Relaxed structures from a DFT study of the midpoint of the slip by 1/2[1-11] on (110) in a random bcc W0.917Ti0.083 alloy

They can include metastable forms and reference structures, such as a clean host or a free molecule. Learned potentials proposed many of the starting structures, and made any amorphous part.

The alloy (Ti6W66), relaxed in r2SCAN with the slip held at 50% of its length:
72
Lattice="7.311 -5.1697 0 1.8277 10.3393 0 0.4569 -1.2924 13.6183" pbc="T T T"
W 5.494 -3.874 1.08
W 1.827 -1.297 1.104
W 4.568 -1.285 1.058
W 7.302 -1.29 1.114
W 0.93 1.291 1.07
W 3.662 1.256 1.098
W 6.387 1.29 1.082
Ti 2.745 3.88 1.096
W 5.494 3.886 1.109
W 8.214 3.868 1.075
W 1.808 6.492 1.105
W 4.574 6.457 1.097
W 6.856 -3.872 3.499
W 3.192 -1.29 3.501
W 5.918 -1.285 3.525
W 2.288 1.286 3.523
W 5.022 1.3 3.502
W 7.759 1.277 3.514
W 4.132 3.841 3.51
W 1.376 3.887 3.504
W 6.868 3.878 3.532
Ti 3.201 6.459 3.508
W 5.953 6.462 3.513
W 2.264 9.068 3.508
W 5.025 -2.604 5.744
W 6.87 0.004 5.743
W 5.013 5.171 5.748
W 7.762 -2.585 5.757
W 1.358 0.005 5.75
Ti 4.118 -0.002 5.772
W 3.195 2.59 5.757
W 5.935 2.578 5.763
W 8.696 2.579 5.761
W 2.288 5.155 5.763
W 7.771 5.173 5.762
W 4.114 7.767 5.764
W 6.859 -3.882 7.999
W 3.175 -1.298 7.999
Ti 5.929 -1.295 7.964
W 2.288 1.292 7.979
W 5.031 1.302 8.018
W 7.77 1.293 7.987
W 1.378 3.882 8
W 4.111 3.87 7.995
W 6.854 3.883 7.993
W 3.201 6.458 8.002
W 5.947 6.46 7.992
W 2.282 9.06 7.995
W 5.02 -2.583 10.241
W 7.765 -2.588 10.214
W 1.38 0.008 10.245
W 4.115 -0.001 10.211
Ti 6.865 0.003 10.244
W 3.193 2.587 10.233
W 5.938 2.593 10.227
W 8.678 2.585 10.223
W 2.293 5.167 10.228
W 5.02 5.156 10.229
W 7.768 5.169 10.225
W 4.107 7.753 10.212
W 6.857 -3.877 12.465
Ti 3.199 -1.29 12.456
W 5.951 -1.296 12.466
W 2.281 1.3 12.465
W 5.018 1.291 12.461
W 7.77 1.298 12.469
W 1.372 3.869 12.472
W 4.113 3.882 12.467
W 6.856 3.885 12.463
W 3.204 6.467 12.458
W 5.942 6.456 12.456
W 2.279 9.047 12.459

The alloy (Ti6W66), relaxed in r2SCAN with the slip held at 50% of its length:
72
Lattice="7.311 -5.1697 0 1.8277 10.3393 0 -0.4569 1.2924 13.6181" pbc="T T T"
W 4.566 -1.273 1.072
W 7.302 -1.297 1.102
W 0.92 1.29 1.082
W 3.659 1.291 1.097
W 6.4 1.289 1.09
Ti 2.744 3.875 1.081
W 5.495 3.882 1.085
W 8.224 3.863 1.092
W 1.827 6.459 1.087
W 4.564 6.463 1.095
W 7.308 6.464 1.086
W 3.651 9.049 1.097
W 6.379 -2.584 3.314
W 2.731 -0.003 3.332
W 5.493 0.015 3.339
W 4.559 2.58 3.302
W 7.307 2.588 3.339
W 3.673 5.123 3.347
W 0.934 5.16 3.32
W 6.401 5.161 3.335
Ti 2.746 7.751 3.337
W 5.5 7.764 3.348
W 1.808 10.37 3.347
W 1.815 2.593 3.362
W 4.121 -0.041 5.739
W 0.447 2.581 5.74
W 5.946 2.576 5.722
W 5.037 -2.582 5.77
W 1.375 0.002 5.764
W 6.844 0.014 5.769
Ti 3.215 2.582 5.758
W 2.262 5.202 5.753
W 5.015 5.177 5.758
W 7.767 5.154 5.779
W 4.119 7.749 5.756
W 1.372 7.759 5.755
W 6.861 -3.869 8.004
W 3.201 -1.291 8.003
W 5.947 -1.304 8.009
W 2.27 1.289 8.006
Ti 5.017 1.295 7.98
W 7.77 1.297 8.012
W 1.376 3.873 7.983
W 4.109 3.892 8.018
W 6.856 3.877 7.994
W 3.19 6.458 8.003
W 5.938 6.465 8.003
W 2.29 9.044 8.016
W 5.027 -2.584 10.236
W 1.366 -0.001 10.231
W 6.851 -0.004 10.221
W 3.2 2.583 10.221
Ti 5.949 2.589 10.25
W 2.278 5.171 10.247
W 5.025 5.178 10.233
W 7.765 5.171 10.238
W 4.107 7.74 10.245
W 1.379 7.752 10.241
W 4.106 0.003 10.257
W 0.467 2.593 10.257
W 6.842 -3.873 12.47
W 3.204 -1.298 12.466
W 5.942 -1.292 12.473
Ti 2.279 1.292 12.476
W 5.035 1.288 12.478
W 7.768 1.291 12.479
W 1.364 3.883 12.469
W 4.108 3.871 12.471
W 6.859 3.885 12.475
W 3.207 6.465 12.465
W 5.946 6.469 12.47
W 2.289 9.054 12.47

The alloy (Ti6W66), relaxed in r2SCAN with the slip held at 50% of its length:
72
Lattice="7.311 -5.1697 0 1.8277 10.3393 0 1.3708 0 13.6139" pbc="T T T"
W 4.573 -1.282 1.084
W 7.302 -1.299 1.112
W 0.92 1.295 1.09
W 3.664 1.295 1.111
W 6.398 1.289 1.1
Ti 2.742 3.877 1.101
W 5.493 3.881 1.1
W 8.221 3.865 1.098
W 1.818 6.461 1.093
W 4.563 6.462 1.108
W 7.31 6.462 1.096
W 3.657 9.049 1.1
W 6.388 -2.586 3.326
W 2.741 -0.012 3.328
W 8.238 -0.001 3.318
W 4.568 2.592 3.321
W 7.301 2.581 3.343
W 3.658 5.168 3.341
W 6.401 5.169 3.333
W 9.125 5.177 3.334
Ti 2.737 7.76 3.32
W 5.499 7.755 3.336
W 5.479 0.004 3.355
W 1.833 2.575 3.36
W 4.583 -1.307 5.592
W 7.319 -1.3 5.583
W 0.88 1.289 5.562
Ti 3.665 1.289 5.591
W 6.423 1.297 5.58
W 2.742 3.882 5.589
W 5.476 3.874 5.587
W 8.233 3.872 5.572
W 1.822 6.461 5.591
W 4.555 6.465 5.552
W 7.31 6.457 5.58
W 3.654 9.061 5.583
W 5.032 -2.588 8.01
W 7.779 -2.593 7.992
W 1.389 0.005 7.995
W 4.084 -0.009 7.998
Ti 6.84 -0.005 7.978
W 3.187 2.596 7.989
W 5.937 2.585 8.009
W 8.676 2.582 8
W 2.307 5.189 8.02
W 5.023 5.171 8
W 7.766 5.175 8.007
W 4.116 7.749 8.007
W 6.861 -3.878 10.241
W 3.191 -1.295 10.237
W 8.677 -1.298 10.224
W 5.024 1.29 10.229
W 6.854 3.891 10.244
W 9.594 3.876 10.249
W 3.206 6.46 10.248
W 5.932 -1.282 10.259
W 2.298 1.297 10.266
Ti 7.77 1.295 10.258
W 4.114 3.876 10.251
W 5.934 6.449 10.253
W 5.035 -2.592 12.475
W 7.771 -2.584 12.48
W 1.362 0.002 12.481
Ti 4.109 -0.001 12.488
W 6.863 -0.004 12.487
W 3.19 2.59 12.479
W 5.934 2.579 12.484
W 8.682 2.592 12.485
W 2.286 5.166 12.488
W 5.032 5.175 12.477
W 7.771 5.177 12.479
W 4.119 7.761 12.482

The alloy (Ti6W66), relaxed in r2SCAN with the slip held at 50% of its length:
72
Lattice="7.311 -5.1697 0 1.8277 10.3393 0 -1.3708 0 13.6143" pbc="T T T"
W 5.482 -3.878 1.11
W 1.83 -1.292 1.117
W 4.575 -1.283 1.101
W 7.302 -1.297 1.118
W 0.919 1.295 1.103
W 3.665 1.296 1.121
W 6.399 1.29 1.111
Ti 2.739 3.879 1.103
W 5.494 3.879 1.109
W 8.223 3.865 1.117
W 1.817 6.461 1.104
W 4.561 6.46 1.122
W 3.673 -2.584 3.35
W 6.395 -2.59 3.337
W -0.013 0.005 3.345
W 2.736 -0.012 3.332
W 4.564 2.596 3.323
W 7.299 2.581 3.349
W 0.926 5.168 3.328
W 3.662 5.17 3.348
W 6.401 5.17 3.345
Ti 2.739 7.756 3.339
W 5.481 0.003 3.358
W 1.829 2.577 3.364
W 5.485 -3.876 5.585
W 1.83 -1.284 5.579
W 4.569 -1.309 5.577
W 7.299 -1.291 5.595
W 0.905 1.295 5.566
Ti 3.672 1.287 5.585
W 6.412 1.296 5.571
W 2.74 3.881 5.572
W 5.483 3.871 5.586
W 8.235 3.878 5.572
W 1.818 6.456 5.586
W 4.557 6.46 5.563
W 3.669 -2.582 7.823
W 6.406 -2.6 7.839
W 0.007 0.007 7.822
W 2.71 -0.015 7.83
Ti 5.484 0.01 7.825
W 1.851 2.577 7.801
W 7.299 2.58 7.828
W 0.933 5.163 7.819
W 3.648 5.183 7.818
W 6.396 5.174 7.814
W 2.737 7.743 7.828
W 4.546 2.616 7.851
W 5.952 -1.317 10.22
W 2.254 1.297 10.23
Ti 5.023 1.295 10.23
W 1.359 3.879 10.244
W 4.115 3.895 10.24
W 6.849 3.872 10.25
W 0.483 6.464 10.241
W 5.94 6.464 10.241
W 2.29 9.05 10.235
W 3.193 -1.274 10.257
W -0.444 1.281 10.287
W 3.195 6.455 10.267
W 5.022 -2.58 12.489
Ti 1.373 -0.003 12.507
W 4.123 0 12.487
W 6.851 0.002 12.491
W 0.451 2.593 12.486
W 3.196 2.578 12.489
W 5.945 2.587 12.483
W 2.289 5.173 12.486
W 5.033 5.175 12.494
W 7.755 5.17 12.494
W 4.119 7.745 12.49
W 1.374 7.762 12.496

The alloy (Ti6W66), relaxed in r2SCAN with the slip held at 50% of its length:
72
Lattice="7.311 -5.1697 0 1.8277 10.3393 0 0.4569 -1.2924 13.6175" pbc="T T T"
W 5.486 -3.881 1.122
W 1.834 -1.291 1.117
W 4.565 -1.282 1.107
W 7.294 -1.292 1.129
W 0.921 1.294 1.107
W 3.661 1.291 1.119
W 6.393 1.293 1.121
Ti 2.739 3.879 1.114
W 5.498 3.877 1.119
W 8.227 3.868 1.126
W 1.821 6.465 1.111
W 4.568 6.456 1.133
W 6.394 -2.589 3.345
W 2.732 -0.01 3.346
W 8.237 0 3.34
W 4.563 2.598 3.332
W 7.302 -5.167 3.354
W 3.673 -2.583 3.362
W 5.477 0.005 3.368
W 1.828 2.576 3.371
W 7.3 2.581 3.363
W 3.663 5.169 3.36
W 6.403 5.168 3.361
Ti 2.74 7.754 3.353
W 5.489 -3.877 5.592
W 1.834 -1.28 5.593
W 4.572 -1.314 5.577
W 7.302 -1.29 5.598
W 0.904 1.3 5.575
Ti 3.667 1.287 5.599
W 6.411 1.295 5.573
W 2.738 3.881 5.582
W 5.477 3.872 5.593
W 8.232 3.876 5.586
W 1.821 6.452 5.596
W 4.558 6.46 5.573
W 7.312 -5.159 7.827
W 3.662 -2.586 7.82
W 6.407 -2.594 7.833
W 2.723 -0.008 7.824
Ti 5.473 0.005 7.814
W 8.229 0.006 7.833
W 1.843 2.574 7.806
W 4.576 2.599 7.845
W 7.304 2.584 7.82
W 3.647 5.167 7.818
W 6.391 5.18 7.818
W 2.741 7.748 7.823
W 5.484 -3.867 10.079
W 1.816 -1.286 10.057
W 4.587 -1.298 10.088
W 7.332 -1.328 10.057
W 0.92 1.274 10.078
W 3.664 1.278 10.072
Ti 6.398 1.302 10.099
W 2.728 3.869 10.065
W 5.469 3.925 10.057
W 8.204 3.874 10.05
W 1.838 6.465 10.077
W 4.565 6.473 10.063
W 6.849 -3.867 12.504
Ti 3.192 -1.289 12.481
W 5.953 -1.278 12.481
W 2.256 1.338 12.485
W 5.002 1.299 12.501
W 7.78 1.289 12.484
W 1.377 3.888 12.515
W 4.121 3.86 12.466
W 6.865 3.86 12.491
W 5.952 6.425 12.497
W 3.222 6.465 12.5
W 2.274 9.043 12.474
